Relaxed structures: P63/mmc GaSe(0001) on P-3m1 SrZn2As2(0001)

4 cells of GaSe(0001) on 3 of SrZn2As2(0001), with [2-1-10] along [1-100]; the film is strained by −3.1% and −3.1% in the plane and +1.8% along its normal. The learned potential PET-MAD placed the film on the substrate, for up to three pairs of terminations. DFT then relaxed up to 6 Å on each side of the interface, with the rest of the substrate held and the rest of the film rigid, and the same atoms of each slab alone.

The interface (24 As, 24 Ga, 24 Se, 12 Sr and 24 Zn atoms), relaxed in r2SCAN+rVV10:
108
Lattice="0 7.2785 0 -6.3034 -3.6392 0 0 0 64" pbc="T T F"
Zn -4.203 -2.426 6.522
Zn -2.102 1.214 6.522
Zn -0.001 4.853 6.522
As -2.104 -1.214 6.87
As -4.205 2.425 6.87
As -0.003 2.425 6.87
Sr -4.202 0.004 8.976
Sr 0 0.004 8.976
Sr -2.101 3.643 8.976
As -4.202 -2.426 10.947
As -2.101 1.213 10.947
As 0 4.852 10.947
Zn -2.101 -1.213 11.667
Zn -4.202 2.426 11.667
Zn 0 2.426 11.667
Zn -4.202 -2.426 13.536
Zn -2.101 1.213 13.536
Zn 0 4.852 13.536
As -2.101 -1.213 14.256
As -4.202 2.426 14.256
As 0 2.426 14.256
Sr -4.202 0 16.225
Sr 0 0 16.225
Sr -2.101 3.639 16.225
As -4.202 -2.426 18.194
As -2.101 1.213 18.194
As 0 4.852 18.194
Zn -2.101 -1.213 18.914
Zn -4.202 2.426 18.914
Zn 0 2.426 18.914
Zn -4.202 -2.426 20.783
Zn -2.101 1.213 20.783
Zn 0 4.852 20.783
As -2.101 -1.213 21.503
As -4.202 2.426 21.503
As 0 2.426 21.503
Sr -4.202 0 23.472
Sr 0 0 23.472
Sr -2.101 3.639 23.472
As -4.202 -2.426 25.441
As -2.101 1.213 25.441
As 0 4.852 25.441
Zn -2.101 -1.213 26.161
Zn -4.202 2.426 26.161
Zn 0 2.426 26.161
Zn -4.202 -2.426 28.029
Zn -2.101 1.213 28.029
Zn 0 4.852 28.029
As -2.101 -1.213 28.749
As -4.202 2.426 28.749
As 0 2.427 28.742
Sr -4.211 -0.003 30.697
Sr 0 0.01 30.695
Sr -2.094 3.635 30.696
As -4.212 -2.421 32.781
As -2.094 1.219 32.78
As -0.001 4.847 32.782
Zn -2.102 -1.212 33.147
Zn -4.202 2.427 33.154
Zn 0 2.429 33.258
Se -6.266 -1.135 36.314
Se -3.131 0.678 36.344
Se -6.266 2.526 36.337
Se -3.094 4.321 36.342
Ga -5.203 -2.947 37.541
Ga -5.228 0.694 37.542
Ga -2.063 2.495 37.544
Ga -2.061 -1.131 37.556
Ga -5.212 -2.947 39.97
Ga -2.061 -1.131 39.976
Ga -5.219 0.687 39.971
Ga -2.058 2.505 39.972
Se -6.264 -1.131 41.184
Se -3.113 0.689 41.184
Se -6.264 2.508 41.184
Se -3.113 4.328 41.184
Se -5.21 -2.95 44.484
Se -2.058 -1.13 44.484
Se -5.21 0.689 44.484
Se -2.058 2.509 44.484
Ga -6.26 -1.131 45.696
Ga -3.108 0.689 45.696
Ga -6.26 2.509 45.696
Ga -3.108 4.328 45.696
Ga -6.261 -1.129 48.128
Ga -3.109 0.69 48.128
Ga -6.261 2.51 48.128
Ga -3.109 4.329 48.128
Se -5.21 -2.949 49.341
Se -2.058 -1.129 49.341
Se -5.21 0.691 49.341
Se -2.058 2.51 49.341
Se -6.257 -1.13 52.644
Se -3.106 0.689 52.644
Se -6.257 2.509 52.644
Se -3.106 4.329 52.644
Ga -5.207 -2.951 53.855
Ga -2.055 -1.131 53.855
Ga -5.207 0.689 53.855
Ga -2.055 2.508 53.855
Ga -5.214 -2.951 56.288
Ga -2.062 -1.131 56.288
Ga -5.214 0.688 56.288
Ga -2.062 2.508 56.288
Se -6.264 -1.13 57.5
Se -3.112 0.689 57.5
Se -6.264 2.509 57.5
Se -3.112 4.329 57.5

The strained slab of P63/mmc GaSe(0001) alone (24 Ga and 24 Se atoms), relaxed in r2SCAN+rVV10:
48
Lattice="0 7.2785 0 -6.3034 -3.6392 0 0 0 34.56" pbc="T T F"
Se -6.265 -1.13 6.694
Se -3.114 0.69 6.694
Se -6.265 2.508 6.694
Se -3.114 4.328 6.694
Ga -5.215 -2.951 7.908
Ga -2.064 -1.132 7.907
Ga -5.215 0.689 7.908
Ga -2.064 2.508 7.908
Ga -5.208 -2.951 10.339
Ga -2.056 -1.131 10.338
Ga -5.208 0.689 10.339
Ga -2.057 2.509 10.339
Se -6.259 -1.13 11.55
Se -3.107 0.69 11.55
Se -6.259 2.509 11.55
Se -3.107 4.329 11.55
Se -5.204 -2.949 14.85
Se -2.053 -1.13 14.85
Se -5.204 0.69 14.85
Se -2.053 2.51 14.85
Ga -6.254 -1.13 16.062
Ga -3.102 0.69 16.062
Ga -6.254 2.509 16.062
Ga -3.102 4.329 16.062
Ga -6.255 -1.129 18.494
Ga -3.103 0.691 18.494
Ga -6.255 2.511 18.494
Ga -3.103 4.33 18.494
Se -5.204 -2.948 19.706
Se -2.053 -1.128 19.706
Se -5.204 0.691 19.706
Se -2.053 2.511 19.706
Se -6.251 -1.129 23.01
Se -3.1 0.69 23.01
Se -6.251 2.51 23.01
Se -3.1 4.33 23.01
Ga -5.201 -2.95 24.221
Ga -2.049 -1.13 24.221
Ga -5.201 0.689 24.221
Ga -2.049 2.509 24.221
Ga -5.208 -2.95 26.654
Ga -2.057 -1.131 26.654
Ga -5.208 0.689 26.654
Ga -2.057 2.509 26.654
Se -6.258 -1.13 27.866
Se -3.106 0.69 27.866
Se -6.258 2.51 27.866
Se -3.106 4.329 27.866
